Relaxed structures from a DFT study of an adatom of H on the S face on free-standing monolayer WSSe (Janus 2H)

They can include metastable forms and reference structures, such as a clean host or a free molecule. Learned potentials proposed many of the starting structures, and made any amorphous part.

A slab (HS36Se36W36, charge -1), relaxed in r2SCAN+rVV10:
109
Lattice="19.4011 0 0 -9.7005 16.8018 0 0 0 19" pbc="T T F"
Se 3.225 1.862 7.345
Se 6.463 1.862 7.34
Se 9.705 1.862 7.34
Se 12.944 1.862 7.345
Se -1.617 4.66 7.34
Se 1.612 4.662 7.335
Se 4.846 4.659 7.331
Se 8.084 4.659 7.327
Se 11.322 4.659 7.331
Se 14.556 4.662 7.334
Se -3.231 7.466 7.329
Se -0.002 7.465 7.329
Se 3.229 7.463 7.321
Se 6.464 7.458 7.311
Se 9.704 7.458 7.311
Se 12.939 7.463 7.321
Se -4.847 10.271 7.321
Se -1.617 10.271 7.327
Se 1.613 10.27 7.32
Se 4.842 10.261 7.302
Se 8.084 10.257 7.293
Se 11.326 10.261 7.302
Se -6.471 13.079 7.324
Se -3.234 13.074 7.333
Se 0 13.073 7.333
Se 3.237 13.079 7.324
Se 6.453 13.054 7.265
Se 9.715 13.054 7.266
Se -4.865 15.872 7.346
Se -1.617 15.87 7.341
Se 1.632 15.872 7.346
Se 8.084 15.906 7.33
Se -0.008 1.846 7.374
Se 16.176 1.846 7.375
Se -8.106 15.881 7.354
Se 4.873 15.881 7.354
W 8.083 13.987 8.907
W 3.224 0.005 9.049
W 12.944 0.004 9.048
W 1.622 2.811 9.044
W 4.847 2.798 9.036
W 8.084 2.799 9.032
W 11.321 2.798 9.036
W 14.545 2.811 9.044
W -3.233 5.605 9.033
W 0 5.605 9.033
W 3.232 5.604 9.026
W 6.466 5.6 9.019
W 9.702 5.6 9.019
W 12.936 5.604 9.026
W -4.851 8.405 9.02
W -1.617 8.405 9.025
W 1.618 8.404 9.02
W 4.851 8.402 9.009
W 8.084 8.396 9
W 11.317 8.402 9.008
W -3.234 11.202 9.024
W 0.001 11.202 9.024
W 3.237 11.201 9.01
W 6.466 11.199 8.983
W 9.702 11.199 8.983
W 12.931 11.201 9.011
W -4.854 13.998 9.032
W -1.617 14 9.034
W 1.621 13.998 9.031
W 4.877 13.984 9.012
W 11.291 13.985 9.013
W -3.236 16.799 9.039
W 0.003 16.799 9.039
W -1.617 2.817 9.058
W 6.521 16.792 9.102
W 9.648 16.793 9.102
S 3.239 7.477 10.548
S 6.47 7.474 10.539
S 9.698 7.474 10.539
S 12.929 7.477 10.548
S -4.857 10.271 10.548
S 1.624 10.271 10.548
S 4.861 10.275 10.533
S 8.084 10.271 10.513
S 11.306 10.275 10.533
S -6.487 13.062 10.545
S 3.253 13.061 10.544
S 6.516 13.079 10.514
S 9.651 13.079 10.513
S 0.005 1.895 10.588
S 3.234 1.872 10.575
S 6.467 1.867 10.565
S 9.701 1.867 10.565
S 12.934 1.872 10.575
S 16.163 1.895 10.588
S -1.617 4.69 10.575
S 1.621 4.683 10.567
S 4.852 4.674 10.555
S 8.084 4.673 10.553
S 11.316 4.674 10.555
S 14.547 4.683 10.568
S -3.236 7.478 10.555
S 0.003 7.478 10.555
S -1.617 10.27 10.554
S -3.236 13.063 10.561
S 0.003 13.063 10.561
S -8.088 15.842 10.57
S 4.854 15.841 10.569
S -4.855 15.862 10.567
S -1.616 15.865 10.566
S 1.622 15.862 10.566
S 8.084 16.088 10.841
H 17.787 0.405 11.735

A slab (HS36Se36W36, charge -1), relaxed in r2SCAN+rVV10:
109
Lattice="19.4011 0 0 -9.7005 16.8018 0 0 0 19" pbc="T T F"
Se 0.018 1.886 7.267
Se 3.255 1.873 7.298
Se 6.489 1.869 7.314
Se 9.722 1.868 7.331
Se 12.955 1.863 7.342
Se -1.611 4.66 7.325
Se 1.632 4.678 7.304
Se 4.869 4.675 7.313
Se 8.103 4.672 7.326
Se 11.336 4.668 7.337
Se 14.569 4.654 7.344
Se -3.224 7.466 7.332
Se 0.009 7.469 7.322
Se 3.248 7.473 7.322
Se 6.484 7.475 7.331
Se 9.716 7.474 7.338
Se 12.946 7.468 7.339
Se -4.841 10.267 7.332
Se -1.606 10.267 7.327
Se 1.63 10.271 7.329
Se 4.865 10.275 7.332
Se 8.096 10.279 7.342
Se 11.321 10.281 7.343
Se -6.465 13.067 7.325
Se -3.222 13.066 7.322
Se 0.015 13.068 7.329
Se 3.252 13.072 7.338
Se -8.053 15.865 7.267
Se -4.829 15.866 7.304
Se -1.599 15.868 7.321
Se 1.636 15.868 7.333
Se 8.064 15.851 7.329
Se 16.182 1.843 7.353
Se 6.494 13.086 7.371
Se 9.692 13.083 7.353
Se 4.885 15.873 7.372
W 0.024 0.008 8.91
W 3.248 0 8.987
W 6.478 0.001 9.011
W 12.935 0.001 9.041
W -1.576 2.786 9.013
W 1.63 2.803 8.987
W 4.868 2.804 9.004
W 8.097 2.801 9.02
W 11.333 2.8 9.034
W 14.564 2.791 9.046
W -3.216 5.6 9.031
W 0.015 5.599 9.013
W 3.246 5.6 9.011
W 6.48 5.602 9.02
W 9.715 5.602 9.03
W 12.951 5.6 9.036
W -4.836 8.403 9.033
W -1.604 8.401 9.025
W 1.627 8.4 9.021
W 4.859 8.402 9.025
W 8.097 8.406 9.034
W 11.331 8.406 9.036
W -6.453 11.207 9.031
W -3.222 11.202 9.025
W 0.009 11.2 9.025
W 3.243 11.2 9.032
W 6.474 11.192 9.041
W 9.705 11.207 9.046
W -8.07 14.034 9.013
W -4.839 14.006 9.013
W -1.607 14.002 9.021
W 1.626 14.001 9.032
W 0.011 16.799 9.025
W 4.849 13.994 9.055
W 8.077 14.053 9.099
W 6.513 16.761 9.1
S 0.026 1.819 10.516
S 3.243 1.866 10.517
S 6.474 1.867 10.542
S -1.59 4.655 10.545
S 1.629 4.656 10.536
S 4.86 4.664 10.542
S 0.013 7.461 10.549
S 3.242 7.461 10.549
S -6.459 13.088 10.545
S -3.227 13.073 10.549
S -8.106 15.905 10.516
S -4.849 15.875 10.536
S -1.613 15.869 10.549
S 9.708 1.866 10.554
S 12.942 1.865 10.573
S 16.204 1.878 10.569
S 8.093 4.666 10.553
S 11.33 4.668 10.563
S 14.571 4.667 10.565
S -3.216 7.469 10.56
S 6.476 7.465 10.554
S 9.714 7.469 10.562
S 12.949 7.47 10.564
S -4.835 10.273 10.56
S -1.606 10.268 10.555
S 1.623 10.262 10.555
S 4.852 10.259 10.566
S 8.092 10.267 10.573
S 11.333 10.276 10.565
S 0.004 13.067 10.555
S 3.228 13.058 10.572
S 6.458 13.051 10.585
S 9.733 13.085 10.568
S 1.615 15.865 10.566
S 4.836 15.859 10.585
S 7.907 15.759 10.835
H 6.941 15.195 11.733

A slab (HS36Se36W36, charge -2, net moment 1 μB), relaxed in r2SCAN+rVV10:
109
Lattice="19.4011 0 0 -9.7005 16.8018 0 0 0 19" pbc="T T F"
Se 3.225 1.861 7.336
Se 6.464 1.861 7.33
Se 9.704 1.861 7.33
Se 12.943 1.861 7.336
Se -1.617 4.659 7.331
Se 1.612 4.661 7.322
Se 4.848 4.66 7.325
Se 8.084 4.659 7.315
Se 11.32 4.66 7.325
Se 14.556 4.66 7.322
Se -3.232 7.465 7.323
Se -0.002 7.465 7.323
Se 3.231 7.463 7.315
Se 6.465 7.46 7.303
Se 9.703 7.46 7.303
Se 12.937 7.463 7.315
Se -4.846 10.271 7.315
Se -1.617 10.269 7.316
Se 1.613 10.271 7.315
Se 4.843 10.261 7.292
Se 8.084 10.258 7.286
Se 11.325 10.261 7.292
Se -6.471 13.079 7.316
Se -3.234 13.074 7.323
Se 0.001 13.074 7.323
Se 3.238 13.079 7.316
Se 6.455 13.055 7.252
Se 9.713 13.055 7.252
Se -8.112 15.886 7.349
Se -4.865 15.87 7.331
Se -1.617 15.869 7.331
Se 1.631 15.87 7.331
Se 4.879 15.886 7.349
Se 8.084 15.898 7.296
Se -0.008 1.845 7.365
Se 16.176 1.845 7.365
W 8.084 13.994 8.893
W 3.235 0.003 9.038
W 12.933 0.003 9.038
W -1.616 2.813 9.048
W 1.624 2.813 9.032
W 4.848 2.796 9.025
W 8.084 2.801 9.021
W 11.32 2.796 9.025
W 14.545 2.813 9.032
W 0.005 5.601 9.023
W 3.224 5.602 9.017
W 6.474 5.602 9.009
W 9.694 5.602 9.01
W 12.943 5.602 9.017
W 16.163 5.601 9.023
W -4.852 8.404 9.011
W -1.617 8.408 9.016
W 1.619 8.404 9.011
W 4.855 8.406 8.999
W 8.084 8.394 8.993
W 11.313 8.406 9
W -3.228 11.203 9.014
W -0.005 11.203 9.014
W 3.244 11.201 9.002
W 6.463 11.202 8.973
W 9.705 11.202 8.973
W 12.924 11.201 9.002
W -4.853 14.002 9.02
W -1.617 13.997 9.023
W 1.62 14.002 9.019
W 4.882 13.982 9
W 11.286 13.982 9
W -3.242 16.795 9.026
W 0.009 16.795 9.026
W 6.549 16.785 9.09
W 9.619 16.785 9.09
S 4.853 4.674 10.54
S 8.084 4.671 10.543
S 11.315 4.674 10.54
S -3.236 7.476 10.542
S 0.003 7.476 10.542
S 3.24 7.476 10.535
S 6.47 7.474 10.529
S 9.698 7.474 10.529
S 12.928 7.476 10.535
S -4.857 10.273 10.535
S -1.617 10.27 10.545
S 1.624 10.273 10.534
S 4.864 10.276 10.524
S 8.084 10.274 10.501
S 11.304 10.276 10.524
S -6.488 13.064 10.53
S -3.238 13.064 10.548
S 0.005 13.064 10.548
S 3.255 13.064 10.53
S 6.519 13.082 10.502
S 9.649 13.082 10.502
S -8.094 15.846 10.549
S 4.861 15.846 10.549
S 0.007 1.892 10.572
S 3.234 1.871 10.561
S 6.468 1.865 10.55
S 9.7 1.865 10.55
S 12.934 1.871 10.561
S 16.162 1.892 10.572
S -1.617 4.688 10.561
S 1.619 4.68 10.558
S 14.549 4.68 10.558
S -4.853 15.86 10.557
S -1.617 15.865 10.55
S 1.62 15.86 10.557
S 8.084 16.077 10.841
H 17.784 0.387 11.748

A slab (HS36Se36W36, net moment 1 μB), relaxed in r2SCAN+rVV10:
109
Lattice="19.4011 0 0 -9.7005 16.8018 0 0 0 19" pbc="T T F"
Se 4.803 15.84 7.833
Se 0.06 1.9 7.865
Se 3.26 1.874 7.879
Se 6.479 1.868 7.877
Se 9.704 1.864 7.878
Se 12.935 1.859 7.882
Se 16.17 1.856 7.898
Se -1.611 4.664 7.875
Se 1.637 4.684 7.878
Se 4.865 4.674 7.877
Se 8.094 4.67 7.879
Se 11.325 4.664 7.883
Se 14.557 4.653 7.888
Se -3.233 7.459 7.884
Se 0.002 7.464 7.88
Se 3.242 7.475 7.877
Se 6.476 7.473 7.879
Se 9.707 7.47 7.88
Se 12.937 7.464 7.882
Se -4.854 10.265 7.88
Se -1.622 10.262 7.878
Se 1.611 10.263 7.875
Se 4.851 10.271 7.878
Se 8.085 10.274 7.883
Se 11.316 10.271 7.882
Se -6.473 13.071 7.884
Se -3.24 13.065 7.878
Se -0.01 13.061 7.875
Se 3.222 13.057 7.88
Se 6.462 13.071 7.883
Se 9.693 13.079 7.888
Se -8.082 15.873 7.875
Se -4.851 15.87 7.88
Se -1.623 15.864 7.876
Se 1.603 15.862 7.88
Se 8.076 15.875 7.899
W 0.054 0.037 9.593
W 3.235 0.004 9.58
W 6.469 0.001 9.576
H 17.84 0.963 9.559
W -1.558 2.826 9.593
W 1.657 2.822 9.582
W 4.87 2.808 9.577
W 8.092 2.802 9.577
W 11.319 2.793 9.579
W 14.542 2.792 9.588
W -3.223 5.59 9.583
W 0.006 5.598 9.579
W 3.251 5.612 9.576
W 6.478 5.606 9.576
W 9.708 5.603 9.578
W 12.94 5.598 9.581
W -4.85 8.398 9.579
W -1.617 8.397 9.577
W 1.62 8.4 9.576
W 4.857 8.405 9.576
W 8.09 8.404 9.578
W 11.32 8.402 9.58
W -6.468 11.201 9.58
W -3.238 11.198 9.577
W -0.006 11.196 9.575
W 3.225 11.193 9.576
W 6.463 11.205 9.58
W 9.702 11.206 9.582
W -8.087 14.014 9.584
W -4.853 14.002 9.578
W -1.623 13.998 9.575
W 1.602 13.992 9.574
W 4.83 14.005 9.578
W 8.073 13.997 9.589
W 6.326 16.72 9.601
W -0.011 16.797 9.576
W 3.228 16.781 9.578
S 0.075 1.909 11.149
S 3.263 1.874 11.11
S 6.479 1.868 11.107
S 9.701 1.863 11.108
S 12.927 1.854 11.11
S 16.165 1.86 11.115
S -1.606 4.677 11.126
S 1.639 4.688 11.109
S 4.865 4.675 11.107
S 8.092 4.67 11.107
S 11.322 4.664 11.108
S 14.555 4.66 11.113
S -3.232 7.463 11.107
S 0.004 7.467 11.106
S 3.242 7.476 11.106
S 6.474 7.472 11.107
S 9.705 7.469 11.109
S 12.937 7.466 11.11
S -4.851 10.266 11.109
S -1.62 10.264 11.106
S 1.61 10.263 11.106
S 4.848 10.269 11.108
S 8.084 10.272 11.108
S 11.318 10.269 11.11
S -6.469 13.07 11.108
S -3.238 13.065 11.106
S -0.01 13.061 11.106
S 3.217 13.056 11.104
S 6.454 13.067 11.11
S 9.697 13.074 11.113
S -8.069 15.871 11.128
S -4.848 15.87 11.107
S -1.623 15.863 11.107
S 1.599 15.859 11.104
S 8.077 15.869 11.114
S 4.78 15.827 11.167

A slab (HS36Se36W36, net moment 1 μB), relaxed in HSE06:
109
Lattice="19.3317 0 0 -9.6658 16.7417 0 0 0 19" pbc="T T F"
Se 4.768 15.773 7.829
Se 16.122 1.839 7.913
Se 0.071 1.9 7.869
Se 3.254 1.869 7.881
Se 6.459 1.863 7.879
Se 9.671 1.858 7.88
Se 12.891 1.85 7.888
Se -1.601 4.649 7.878
Se 11.287 4.646 7.887
Se 14.508 4.632 7.892
Se 1.635 4.673 7.881
Se 4.851 4.66 7.88
Se 8.068 4.655 7.881
Se -3.222 7.43 7.888
Se 0.002 7.439 7.882
Se 6.455 7.449 7.881
Se 9.673 7.444 7.883
Se 12.891 7.436 7.885
Se 3.232 7.451 7.879
Se -4.838 10.228 7.884
Se -1.619 10.224 7.88
Se 1.603 10.225 7.878
Se 4.834 10.236 7.88
Se 8.057 10.241 7.887
Se 11.274 10.236 7.886
Se -6.453 13.026 7.888
Se -3.232 13.017 7.88
Se -0.015 13.012 7.876
Se 3.204 13.005 7.881
Se 6.437 13.028 7.888
Se 9.655 13.038 7.893
Se -8.051 15.82 7.878
Se -4.833 15.814 7.882
Se -1.619 15.807 7.878
Se 1.588 15.803 7.881
Se 8.043 15.832 7.914
W 0.062 0.044 9.593
W 3.229 0.006 9.578
W 6.445 0.002 9.574
H 17.818 0.985 9.559
W -1.541 2.821 9.593
W 1.661 2.818 9.58
W 4.857 2.799 9.575
W 8.065 2.793 9.574
W 11.279 2.782 9.578
W 14.493 2.779 9.589
W -3.21 5.568 9.583
W 0.009 5.583 9.578
W 3.242 5.596 9.575
W 6.457 5.588 9.574
W 9.675 5.583 9.577
W 12.897 5.576 9.58
W -1.61 8.366 9.576
W 1.613 8.37 9.574
W 4.841 8.378 9.574
W 8.062 8.376 9.577
W 11.281 8.373 9.578
W 14.498 8.367 9.578
W 3.212 11.15 9.574
W -3.228 11.157 9.575
W -0.009 11.155 9.572
W 6.438 11.166 9.578
W 9.667 11.17 9.581
W 12.885 11.162 9.579
W -1.621 13.946 9.572
W 1.591 13.939 9.572
W 4.802 13.949 9.577
W -8.059 13.968 9.583
W -4.836 13.953 9.576
W 8.043 13.951 9.589
W 6.272 16.642 9.602
W -0.014 16.737 9.574
W 3.205 16.715 9.577
S 12.881 1.845 11.105
S 16.117 1.842 11.101
S 0.088 1.911 11.146
S 3.258 1.87 11.105
S 6.459 1.862 11.102
S 9.667 1.856 11.103
S 11.283 4.646 11.102
S 14.506 4.64 11.109
S -1.596 4.664 11.124
S 1.638 4.676 11.105
S 4.851 4.66 11.102
S 8.065 4.654 11.101
S -3.22 7.436 11.103
S 0.005 7.443 11.102
S 6.453 7.447 11.102
S 9.672 7.443 11.104
S 12.891 7.438 11.106
S 3.232 7.452 11.101
S -4.835 10.229 11.104
S -1.617 10.226 11.101
S 1.602 10.226 11.101
S 4.83 10.233 11.103
S 8.055 10.238 11.103
S 11.277 10.234 11.106
S -6.447 13.025 11.103
S -3.228 13.018 11.101
S -0.015 13.012 11.101
S 3.197 13.004 11.1
S 6.428 13.023 11.105
S 9.661 13.032 11.11
S -8.035 15.817 11.125
S -4.829 15.814 11.103
S -1.62 15.806 11.101
S 1.584 15.798 11.1
S 8.043 15.826 11.101
S 4.74 15.757 11.171

A slab (HS36Se36W36, charge +1), relaxed in HSE06:
109
Lattice="19.3317 0 0 -9.6658 16.7417 0 0 0 19" pbc="T T F"
Se 0.005 1.881 7.271
Se 3.223 1.873 7.268
Se 6.444 1.874 7.257
Se 9.666 1.874 7.258
Se 12.887 1.873 7.268
Se 16.105 1.88 7.271
Se -1.611 4.663 7.267
Se 1.614 4.666 7.262
Se 4.834 4.663 7.257
Se 8.055 4.663 7.256
Se 11.276 4.663 7.257
Se 14.496 4.666 7.262
Se -3.222 7.453 7.257
Se 0 7.453 7.257
Se 3.223 7.453 7.257
Se 6.445 7.452 7.257
Se 9.665 7.452 7.257
Se 12.887 7.453 7.257
Se -4.833 10.243 7.257
Se -1.611 10.244 7.256
Se 1.611 10.243 7.257
Se 4.832 10.24 7.261
Se 8.055 10.242 7.267
Se 11.278 10.24 7.261
Se -6.444 13.034 7.266
Se -3.222 13.034 7.257
Se 0 13.034 7.257
Se 3.222 13.034 7.267
Se 6.44 13.025 7.27
Se 9.67 13.025 7.27
Se -8.045 15.825 7.27
Se -4.829 15.825 7.261
Se -1.611 15.825 7.257
Se 1.608 15.825 7.261
Se 4.824 15.825 7.27
Se 8.055 15.824 7.337
W 0.054 0.043 8.979
W 3.232 0.01 8.964
W 6.447 0.015 8.953
W 9.663 0.015 8.953
W 12.878 0.01 8.964
W 16.057 0.043 8.979
W -1.611 2.803 8.967
W 1.614 2.813 8.964
W 4.837 2.805 8.955
W 8.055 2.804 8.952
W 11.273 2.805 8.955
W 14.496 2.813 8.964
W -3.225 5.596 8.956
W 0.003 5.596 8.956
W 3.226 5.595 8.953
W 6.445 5.593 8.951
W 9.665 5.593 8.951
W 12.885 5.595 8.953
W -4.833 8.383 8.951
W -1.611 8.384 8.951
W 1.611 8.383 8.951
W 4.834 8.38 8.953
W 8.055 8.379 8.955
W 11.277 8.38 8.953
W -6.442 11.169 8.955
W -3.222 11.174 8.951
W 0 11.174 8.951
W 3.221 11.169 8.955
W 6.437 11.166 8.963
W 9.673 11.166 8.963
W 8.055 13.902 8.978
W -8.054 13.963 8.966
W -4.828 13.965 8.955
W -1.611 13.964 8.951
W 1.607 13.965 8.955
W 4.833 13.963 8.966
S 8.055 15.824 10.39
S 0.012 1.901 10.502
S 3.232 1.878 10.486
S 6.448 1.875 10.481
S 9.662 1.875 10.481
S 12.878 1.878 10.486
S 16.098 1.901 10.502
S -1.611 4.672 10.484
S 1.617 4.675 10.485
S 4.837 4.665 10.481
S 8.055 4.663 10.478
S 11.274 4.665 10.481
S 14.493 4.675 10.485
S 6.444 7.449 10.48
S 9.666 7.449 10.48
S -3.222 7.457 10.48
S 0 7.457 10.48
S 3.222 7.454 10.479
S 12.888 7.454 10.479
S -4.83 10.242 10.479
S -1.611 10.244 10.477
S 1.608 10.242 10.479
S 4.826 10.233 10.484
S 8.055 10.232 10.485
S 11.284 10.233 10.484
S -6.436 13.029 10.483
S -3.219 13.032 10.479
S -0.003 13.032 10.479
S 3.214 13.029 10.483
S 6.425 13.009 10.501
S 9.685 13.009 10.501
S -8.024 15.82 10.502
S -4.82 15.823 10.485
S -1.611 15.824 10.479
S 1.598 15.823 10.485
S 4.802 15.82 10.502
H 8.055 15.825 11.744

A slab (HS36Se36W36, net moment 1 μB), relaxed in HSE06:
109
Lattice="19.3317 0 0 -9.6658 16.7417 0 0 0 19" pbc="T T F"
Se 3.218 1.858 7.346
Se 6.442 1.859 7.338
Se 9.668 1.859 7.338
Se 12.892 1.858 7.346
Se 1.609 4.65 7.336
Se 4.831 4.647 7.33
Se 8.055 4.647 7.327
Se 11.279 4.647 7.33
Se 14.501 4.65 7.336
Se -1.611 4.65 7.339
Se -3.22 7.444 7.329
Se -0.001 7.443 7.329
Se 3.219 7.44 7.324
Se 6.442 7.437 7.318
Se 9.668 7.437 7.318
Se 12.892 7.44 7.324
Se -4.831 10.237 7.327
Se -1.611 10.237 7.33
Se 1.609 10.237 7.327
Se 4.825 10.227 7.316
Se 8.055 10.227 7.311
Se 11.285 10.227 7.317
Se -6.446 13.033 7.339
Se -3.223 13.029 7.337
Se 0.001 13.029 7.337
Se 3.225 13.033 7.339
Se 6.424 13.012 7.299
Se 9.686 13.012 7.299
Se -4.839 15.817 7.346
Se -1.611 15.815 7.341
Se 1.618 15.817 7.346
Se -0.002 1.855 7.364
Se 16.112 1.855 7.364
Se -8.069 15.825 7.365
Se 4.847 15.825 7.365
Se 8.055 15.828 7.391
W 3.221 0.004 9.047
W 6.444 0.003 9.035
W 9.666 0.003 9.035
W 12.889 0.004 9.047
W -1.611 2.806 9.048
W 1.616 2.802 9.041
W 4.833 2.793 9.032
W 8.055 2.793 9.027
W 11.277 2.793 9.032
W 14.494 2.802 9.041
W -3.222 5.588 9.028
W 0 5.588 9.028
W 3.223 5.586 9.023
W 6.444 5.582 9.018
W 9.666 5.582 9.018
W 12.887 5.586 9.023
W -4.833 8.375 9.02
W -1.611 8.376 9.022
W 1.612 8.375 9.019
W 4.833 8.371 9.013
W 8.055 8.369 9.007
W 11.277 8.371 9.013
W -6.445 11.161 9.02
W -3.222 11.165 9.025
W 0.001 11.165 9.025
W 3.224 11.161 9.019
W 6.439 11.156 9.003
W 9.671 11.156 9.003
W 8.055 13.898 8.965
W -4.833 13.953 9.034
W -1.611 13.954 9.032
W 1.611 13.953 9.034
W 4.843 13.953 9.035
W 11.267 13.953 9.035
W -0.002 0.019 9.085
W 16.112 0.019 9.085
S 8.055 4.657 10.547
S 3.225 7.448 10.545
S 6.446 7.445 10.539
S 9.664 7.445 10.539
S 12.885 7.448 10.545
S -3.223 7.451 10.549
S 0.002 7.451 10.549
S -4.835 10.233 10.548
S 1.614 10.233 10.547
S 4.837 10.229 10.539
S 8.055 10.229 10.527
S 11.273 10.229 10.54
S 6.461 13.012 10.536
S 9.649 13.012 10.536
S 0.011 1.897 10.579
S 3.228 1.87 10.567
S 6.446 1.866 10.558
S 9.664 1.866 10.558
S 12.882 1.87 10.567
S 16.099 1.897 10.579
S -1.611 4.672 10.563
S 1.616 4.668 10.557
S 4.836 4.659 10.55
S 11.275 4.659 10.55
S 14.495 4.668 10.557
S -1.611 10.234 10.55
S -6.448 13.016 10.553
S -3.222 13.02 10.557
S 0 13.02 10.557
S 3.227 13.016 10.553
S -8.043 15.801 10.578
S -4.828 15.811 10.564
S -1.611 15.813 10.56
S 1.607 15.811 10.564
S 4.821 15.801 10.578
S 8.055 15.964 10.742
H 17.721 0.235 11.701

A slab (HS36Se36W36, net moment 1 μB), relaxed in HSE06:
109
Lattice="19.3317 0 0 -9.6658 16.7417 0 0 0 19" pbc="T T F"
Se 0.009 1.907 7.276
Se 3.225 1.868 7.309
Se 6.446 1.863 7.303
Se 9.67 1.86 7.303
Se 12.894 1.856 7.314
Se 16.116 1.859 7.312
Se 8.057 4.649 7.302
Se 11.279 4.647 7.303
Se 14.499 4.649 7.305
Se -1.613 4.657 7.31
Se 1.615 4.666 7.301
Se 4.835 4.653 7.3
Se -3.226 7.444 7.299
Se -0.005 7.447 7.296
Se 3.217 7.443 7.296
Se 6.443 7.438 7.301
Se 9.665 7.438 7.303
Se 12.887 7.438 7.303
Se -4.838 10.232 7.303
Se -1.617 10.234 7.299
Se 1.603 10.232 7.296
Se 4.822 10.219 7.301
Se 8.049 10.224 7.31
Se 11.272 10.226 7.308
Se -6.445 13.022 7.309
Se -3.225 13.024 7.303
Se -0.005 13.023 7.299
Se 3.215 13.02 7.31
Se 6.407 12.99 7.276
Se 9.677 13.009 7.322
Se -8.038 15.808 7.322
Se -4.831 15.818 7.307
Se -1.609 15.814 7.302
Se 1.612 15.812 7.305
Se 4.837 15.807 7.312
Se 8.101 15.785 7.425
W 3.237 0.007 9.008
W 6.45 0.004 8.997
W 9.668 0.001 8.997
W 16.064 0.026 9.016
W 0.103 0.139 9.026
W -1.6 2.797 9.006
W 1.604 2.818 9.002
W 4.838 2.798 8.998
W 8.058 2.79 8.996
W 11.277 2.79 9
W 14.507 2.796 9.005
W -3.226 5.589 8.998
W 0.003 5.594 8.994
W 3.224 5.591 8.994
W 6.445 5.58 8.994
W 9.668 5.578 8.996
W 12.888 5.578 8.997
W -4.834 8.371 8.995
W -1.615 8.374 8.992
W 1.605 8.374 8.991
W 4.825 8.363 8.994
W 8.05 8.363 8.998
W 11.276 8.363 8.998
W 9.667 11.145 9.009
W -6.443 11.159 9
W -3.224 11.162 8.994
W -0.005 11.162 8.992
W 3.211 11.152 8.995
W 6.416 11.153 9.003
W 7.985 13.793 9.027
W -8.039 13.942 9.014
W 4.832 13.939 9.006
W -4.831 13.952 9
W -1.611 13.952 8.995
W 1.601 13.951 8.998
W 3.221 16.732 9.005
S 8.109 15.781 10.374
S 3.228 1.88 10.524
S 6.448 1.864 10.523
S 9.666 1.86 10.524
S 12.888 1.86 10.525
S 16.111 1.879 10.541
S 8.056 4.65 10.521
S 11.277 4.65 10.524
S -1.611 4.668 10.521
S 1.617 4.677 10.524
S 4.834 4.657 10.521
S 14.498 4.658 10.527
S -3.223 7.447 10.523
S 3.215 7.444 10.521
S 6.439 7.436 10.522
S 9.664 7.436 10.523
S 12.889 7.438 10.523
S -0.004 7.45 10.521
S -4.831 10.229 10.523
S -1.614 10.233 10.519
S 1.601 10.229 10.521
S 4.812 10.212 10.525
S 8.04 10.216 10.524
S 11.282 10.217 10.528
S -6.43 13.014 10.532
S -3.219 13.021 10.523
S -0.006 13.019 10.522
S 3.206 13.013 10.521
S 9.686 12.989 10.539
S -8.017 15.81 10.539
S -4.818 15.814 10.527
S -1.608 15.812 10.522
S 1.604 15.808 10.527
S 4.818 15.801 10.541
S 0.016 1.943 10.579
S 6.38 12.966 10.58
H 8.048 15.818 11.724

A slab (HS36Se36W36, charge -1), relaxed in HSE06:
109
Lattice="19.3317 0 0 -9.6658 16.7417 0 0 0 19" pbc="T T F"
Se 6.44 1.852 7.349
Se 9.67 1.852 7.349
Se -1.611 4.642 7.349
Se 1.607 4.643 7.345
Se 4.829 4.639 7.341
Se 8.055 4.639 7.337
Se 11.282 4.639 7.342
Se 14.504 4.643 7.345
Se -3.22 7.437 7.338
Se -0.002 7.437 7.338
Se 3.218 7.434 7.331
Se 6.441 7.428 7.322
Se 9.67 7.428 7.322
Se 12.892 7.434 7.331
Se -4.829 10.231 7.33
Se -1.611 10.232 7.337
Se 1.607 10.231 7.33
Se 4.824 10.22 7.312
Se 8.055 10.215 7.303
Se 11.286 10.22 7.312
Se -6.447 13.029 7.333
Se -3.223 13.024 7.343
Se 0.001 13.024 7.343
Se 3.225 13.029 7.333
Se 6.423 13 7.269
Se 9.686 13.001 7.27
Se 8.055 15.85 7.348
Se -0.008 1.838 7.387
Se 16.118 1.838 7.387
Se 3.213 1.851 7.355
Se 12.897 1.851 7.356
Se -8.082 15.824 7.368
Se -4.848 15.813 7.355
Se -1.611 15.811 7.35
Se 1.627 15.813 7.355
Se 4.86 15.824 7.368
W 8.054 13.925 8.902
W 4.83 2.785 9.042
W 8.055 2.785 9.037
W 11.28 2.785 9.042
W -3.221 5.584 9.038
W -0.001 5.584 9.038
W 3.221 5.582 9.031
W 6.443 5.576 9.026
W 9.667 5.576 9.026
W 12.89 5.582 9.032
W -4.834 8.372 9.025
W -1.611 8.373 9.03
W 1.612 8.372 9.025
W 4.834 8.369 9.015
W 8.055 8.362 9.007
W 11.277 8.369 9.015
W -3.223 11.16 9.029
W 0.001 11.16 9.029
W 3.225 11.157 9.016
W 6.443 11.156 8.987
W 9.667 11.156 8.987
W 12.885 11.158 9.016
W -4.837 13.945 9.037
W -1.611 13.947 9.039
W 1.616 13.945 9.036
W 4.858 13.93 9.017
W 11.252 13.931 9.017
W -3.225 16.736 9.043
W 0.003 16.736 9.043
W 3.213 0.001 9.055
W 12.897 0.001 9.055
W -1.611 2.808 9.064
W 1.618 2.799 9.05
W 14.493 2.799 9.05
W 6.495 16.737 9.114
W 9.616 16.738 9.113
S 3.227 7.447 10.55
S 6.446 7.444 10.542
S 9.664 7.444 10.542
S -4.84 10.232 10.55
S 1.618 10.232 10.55
S 4.845 10.236 10.535
S 8.055 10.232 10.515
S 11.265 10.236 10.535
S -6.463 13.011 10.546
S 3.241 13.011 10.546
S 6.496 13.03 10.512
S 9.613 13.031 10.511
S 0.006 1.893 10.59
S 3.223 1.862 10.578
S 6.444 1.857 10.566
S 9.666 1.857 10.566
S 12.888 1.862 10.578
S 16.104 1.893 10.59
S -1.611 4.673 10.577
S 1.615 4.665 10.568
S 4.834 4.654 10.557
S 8.055 4.652 10.555
S 11.276 4.654 10.558
S 14.495 4.665 10.569
S -3.224 7.449 10.557
S 0.003 7.449 10.557
S 12.883 7.447 10.55
S -1.611 10.231 10.556
S -3.225 13.014 10.562
S 0.003 13.014 10.562
S -8.058 15.779 10.572
S -4.837 15.802 10.568
S -1.611 15.806 10.567
S 1.615 15.802 10.568
S 4.837 15.778 10.572
S 8.055 16.05 10.861
H 17.722 0.427 11.731
